Relaxed surfaces of Sr3AsI3 (I4132)

Miller indices refer to the conventional cell with roughly a = 13.2 Å. A slab's termination, or an adsorbate's site, needn't be the most stable one. Unless it was free, the lattice is the bulk crystal's, which may come from another functional.

A (100) slab (8 As, 24 I and 24 Sr atoms), relaxed in r2SCAN:
56
Lattice="13.104 0 0 0 13.104 0 0 0 25.578" pbc="T T F"
I 11.503 1.668 7.326
I 1.601 4.884 7.326
I 4.939 8.209 7.716
I 8.165 11.447 7.716
Sr 1.41 8.374 7.821
Sr 11.694 11.282 7.821
Sr 1.586 1.41 7.861
I 4.844 1.685 7.891
I 8.26 4.867 7.891
Sr 11.518 5.142 7.861
As 11.477 8.188 7.918
As 1.627 11.468 7.918
Sr 8.436 8.134 8.121
Sr 4.668 11.522 8.121
Sr 11.312 8.228 10.98
Sr 1.792 11.428 10.98
I 8.243 1.628 11.112
I 4.861 4.924 11.112
I 1.665 8.089 11.13
Sr 5.096 8.359 11.131
Sr 8.008 11.297 11.131
I 11.439 11.567 11.13
I 1.55 1.691 11.173
I 11.554 4.861 11.173
As 8.195 8.199 11.174
As 4.909 11.457 11.174
Sr 4.912 1.467 11.297
Sr 8.192 5.085 11.297
Sr 8.192 8.019 14.281
Sr 4.912 11.637 14.281
I 11.439 1.537 14.448
As 4.909 1.647 14.404
Sr 8.008 1.807 14.447
Sr 5.096 4.745 14.447
As 8.195 4.905 14.404
I 1.665 5.015 14.448
I 11.554 8.243 14.405
I 1.55 11.413 14.405
I 4.861 8.18 14.466
I 8.243 11.476 14.466
Sr 1.792 1.676 14.598
Sr 11.312 4.876 14.598
Sr 4.668 1.582 17.457
Sr 8.436 4.97 17.457
As 1.627 1.636 17.66
As 11.477 4.916 17.66
Sr 11.518 7.962 17.717
I 8.26 8.237 17.687
I 4.844 11.419 17.687
Sr 1.586 11.694 17.717
Sr 11.694 1.822 17.757
Sr 1.41 4.73 17.757
I 8.165 1.657 17.862
I 4.939 4.895 17.862
I 1.601 8.22 18.252
I 11.503 11.436 18.252

A (110) slab (8 As, 24 I and 24 Sr atoms), relaxed in r2SCAN:
56
Lattice="11.3484 0 0 -3.7828 10.6994 0 0 0 33.9991" pbc="T T F"
I 3.7 3.579 7.202
I 6.408 9.254 7.671
Sr 4.88 6.39 8.041
I -0.944 10.651 9.942
I -0.824 2.615 10.045
I 2.756 8.024 9.998
Sr 4.915 2.823 10.156
As 6.55 5.406 10.212
Sr 8.196 7.956 10.205
Sr 4.852 10.668 10.355
Sr 8.353 3.932 12.152
As 6.629 1.318 12.288
I -0.887 6.677 12.288
I 2.77 4.054 12.366
Sr 4.916 6.758 12.378
As 6.628 9.359 12.435
Sr 0.95 1.134 12.481
Sr 0.936 9.589 12.48
Sr 8.506 0.035 14.448
Sr 4.758 2.466 14.528
Sr -2.801 8.227 14.573
As 2.861 0.008 14.679
I -0.937 2.745 14.72
I 2.816 8.001 14.742
I 6.698 5.305 14.774
Sr 1.167 1.209 16.979
I 6.674 1.384 17.035
I 2.863 4.079 16.964
I -0.931 6.643 16.977
I 6.574 9.361 17.022
Sr 0.751 9.528 17.02
I 6.552 5.408 19.225
As 2.837 0.025 19.32
I 10.387 2.647 19.257
I 2.901 8.056 19.279
Sr -2.658 8.126 19.426
Sr 4.522 2.633 19.471
Sr 0.981 5.357 19.551
Sr 1.164 1.404 21.519
Sr 0.752 9.298 21.518
I 6.681 1.288 21.633
Sr 8.515 4.213 21.621
As -0.951 6.694 21.564
As 2.816 4.014 21.711
I 6.591 9.413 21.711
Sr 4.705 6.511 21.847
Sr 0.875 5.455 23.644
Sr 4.806 2.9 23.843
As 6.696 5.303 23.787
Sr 8.551 7.704 23.794
I -0.92 2.598 24.001
I 2.74 8.119 23.954
I -0.992 10.685 24.057
Sr 8.181 4.056 25.958
I -0.977 6.452 26.328
I 5.924 2.006 26.797

A (310) slab (12 As, 36 I and 36 Sr atoms), relaxed in r2SCAN:
84
Lattice="13.104 0 0 -6.552 20.7192 0 0 0 27.9217" pbc="T T F"
I 1.671 18.918 7.565
I -4.961 18.791 7.669
I 4.783 12.036 7.843
Sr 4.897 19.043 8.039
I 4.843 1.323 8.301
I -1.413 11.299 8.74
Sr 1.413 1.188 8.788
Sr 8.357 1.344 8.823
As 11.478 1.169 8.868
Sr 1.812 11.796 8.918
I 1.665 4.369 9.328
I 8.228 14.476 9.673
Sr 11.261 4.032 9.768
Sr 5.125 4.159 9.84
Sr 4.684 14.662 9.824
As 8.163 4.179 9.919
Sr -1.398 14.368 10.03
As 1.636 14.523 9.951
Sr 1.783 17.481 10.621
I -1.661 17.63 10.697
As 4.905 17.637 10.747
I -1.655 7.285 10.807
Sr -5.098 17.584 10.898
I 4.839 7.215 10.97
Sr 8.113 6.975 11.098
Sr 4.871 20.659 11.674
I 8.154 10.354 11.838
I 8.091 0.004 11.866
I 1.694 0.077 11.897
I 1.753 10.327 11.881
Sr -1.618 10.483 12.085
Sr 1.482 13.596 12.835
Sr 8.212 3.312 12.855
I 4.949 13.405 12.883
Sr 8.374 13.642 12.938
I 4.847 3.026 12.958
I 11.549 3.132 12.974
As -1.633 13.462 12.955
Sr 5.074 16.647 13.716
Sr -1.816 16.432 13.849
As -4.918 16.6 13.847
I 1.622 16.722 13.944
I 1.622 6.07 13.978
As 8.186 6.191 14.075
Sr -1.816 6.359 14.073
Sr 5.074 6.144 14.205
I -1.555 19.659 14.948
Sr 8.374 9.149 14.983
As -1.633 9.329 14.967
I 4.948 9.386 15.039
I 4.848 19.765 14.964
Sr 1.482 9.195 15.087
Sr -4.892 19.48 15.066
Sr -1.618 12.308 15.837
I 8.246 1.995 16.025
I 1.753 12.464 16.041
I 1.539 2.069 16.055
I 8.154 12.437 16.083
Sr 4.871 2.133 16.247
Sr -4.991 15.816 16.823
Sr 8.005 5.207 17.024
I 4.839 15.577 16.951
I -1.655 15.506 17.115
As 4.904 5.154 17.175
I 11.442 5.161 17.225
Sr 1.783 5.311 17.301
Sr -1.399 8.423 17.892
As 1.635 8.268 17.972
As -4.941 18.612 18.002
Sr 4.684 8.13 18.098
Sr 5.125 18.632 18.081
I 8.227 8.315 18.249
Sr -1.844 18.759 18.153
I 1.665 18.421 18.592
Sr 1.811 10.995 19.005
Sr 1.805 0.727 19.099
As 4.926 0.903 19.053
Sr 7.965 0.883 19.133
I -1.414 11.492 19.182
I 11.394 0.749 19.62
Sr 4.897 3.748 19.883
I 4.783 10.757 20.077
I 8.142 3.999 20.252
I 1.671 3.873 20.357

A (210) slab (16 As, 48 I and 48 Sr atoms), relaxed in r2SCAN with the first 56 atoms held:
112
Lattice="13.104 0 0 0 29.3014 0 0 0 28.7131" pbc="T T F"
Sr 11.641 11.066 12.002
Sr 1.813 3.506 12.081
I 11.466 3.726 12.138
Sr 4.739 10.832 12.081
I 4.866 18.271 12.138
Sr 8.19 18.548 12.081
I 1.686 25.596 12.138
I 8.142 25.66 12.116
As 4.914 3.663 12.159
As 1.638 10.988 12.159
I 8.19 11.009 12.223
I 11.514 18.292 12.201
Sr 8.015 3.584 12.315
Sr 11.466 25.717 12.394
Sr 4.914 6.515 13.389
Sr 1.463 28.647 13.468
I 8.238 6.635 13.645
I 4.962 13.939 13.582
I 11.418 13.961 13.645
I 1.638 21.222 13.56
As 8.19 21.244 13.624
I 4.914 28.505 13.645
As 11.466 28.569 13.624
I 1.59 6.572 13.667
Sr 1.638 13.683 13.702
Sr 11.291 21.4 13.702
Sr 8.365 28.725 13.702
Sr 5.089 21.165 13.781
Sr 5.089 2.276 14.933
Sr 11.291 2.041 15.011
Sr 1.638 9.758 15.011
I 1.59 16.87 15.047
Sr 8.365 24.017 15.011
As 8.19 2.198 15.089
I 4.962 9.502 15.132
I 11.418 9.48 15.068
I 8.238 16.806 15.068
I 4.914 24.237 15.068
As 11.466 24.174 15.089
I 1.638 2.219 15.153
Sr 1.463 24.095 15.246
Sr 4.914 16.927 15.324
Sr 11.466 27.026 16.319
Sr 8.015 19.857 16.398
I 11.514 5.149 16.512
I 8.19 12.432 16.49
Sr 8.19 4.893 16.632
I 4.866 5.17 16.575
As 1.638 12.453 16.554
Sr 4.739 12.61 16.632
I 11.466 19.715 16.575
As 4.914 19.778 16.554
Sr 1.813 19.935 16.632
I 1.686 27.146 16.575
I 8.142 27.083 16.597
Sr 11.641 12.375 16.711
I 1.688 9.729 7.568
Sr 11.107 10.044 7.841
As 8.161 9.874 7.889
Sr 5.246 9.686 8.014
I 1.712 5.26 9.134
I 8.139 4.999 9.227
I 4.853 12.711 9.222
Sr 8.396 12.529 9.265
As 11.478 12.602 9.356
Sr 1.405 12.482 9.507
Sr 4.918 5.29 9.62
I 8.358 15.974 9.943
Sr 8.078 8.185 10.379
I 11.51 8.049 10.486
I 8.184 0.641 10.579
As 4.926 8.112 10.639
Sr 11.499 15.313 10.641
I 5.006 22.319 10.564
I 11.236 22.878 10.558
Sr 1.809 8.231 10.715
As 1.635 0.79 10.842
I 1.64 15.476 10.788
Sr 11.829 0.731 10.925
Sr 4.547 0.889 10.866
Sr 8.042 22.684 11.008
Sr 8.047 0.732 17.721
I 1.641 7.97 17.927
Sr 1.817 15.158 17.968
As 1.639 22.697 18.049
Sr 11.597 22.83 17.99
I 11.259 0.684 18.079
I 4.981 1.065 18.097
Sr 11.5 8.125 18.073
As 4.901 15.359 18.093
Sr 4.778 22.546 18.099
I 8.183 22.766 18.071
I 11.525 15.382 18.218
Sr 8.068 15.256 18.323
I 8.353 7.471 18.758
Sr 1.401 10.958 19.214
Sr 5.014 18.251 19.168
Sr 1.753 25.439 19.283
As 11.478 10.838 19.355
Sr 8.393 10.91 19.448
I 8.254 18.391 19.404
I 4.843 10.743 19.496
I 1.597 18.161 19.548
I 11.649 25.842 19.479
I 4.79 25.266 20.027
Sr 1.506 21.2 20.641
Sr 5.247 13.774 20.704
As 8.157 13.561 20.814
Sr 11.097 13.4 20.87
I 1.674 13.741 21.132
I 4.689 20.923 21.144
I 11.576 21.705 21.143
